Relaxed surfaces of TaCo2Zr (Cmcm)

Miller indices refer to the conventional cell with roughly a = 3.2 Å, b = 18.5 Å, c = 4.1 Å. A slab's termination, or an adsorbate's site, needn't be the most stable one. Unless it was free, the lattice is the bulk crystal's, which may come from another functional.

A (010) slab (16 Co, 8 Ta and 8 Zr atoms), relaxed in PBEsol:
32
Lattice="4.0647 0 0 0 6.4049 0 0 0 31.1916" pbc="T T F"
Zr 3.049 0.029 7.585
Zr 3.049 3.232 7.585
Co 1.016 1.63 8.094
Co 1.016 4.833 8.094
Ta 1.016 0.029 9.932
Ta 1.016 3.231 9.932
Co 3.049 1.629 9.99
Co 3.049 4.832 9.99
Co 1.016 1.631 12.021
Co 1.016 4.834 12.021
Ta 3.049 0.029 12.099
Ta 3.049 3.231 12.099
Co 3.049 1.63 13.966
Co 3.049 4.832 13.966
Zr 1.016 0.029 14.532
Zr 1.016 3.231 14.532
Zr 3.049 1.629 16.66
Zr 3.049 4.831 16.66
Co 1.016 0.028 17.225
Co 1.016 3.23 17.225
Ta 1.016 1.629 19.093
Ta 1.016 4.831 19.093
Co 3.049 0.026 19.171
Co 3.049 3.229 19.171
Co 1.016 0.028 21.201
Co 1.016 3.231 21.201
Ta 3.049 1.629 21.26
Ta 3.049 4.831 21.26
Co 3.049 0.027 23.098
Co 3.049 3.23 23.098
Zr 1.016 1.628 23.606
Zr 1.016 4.831 23.606
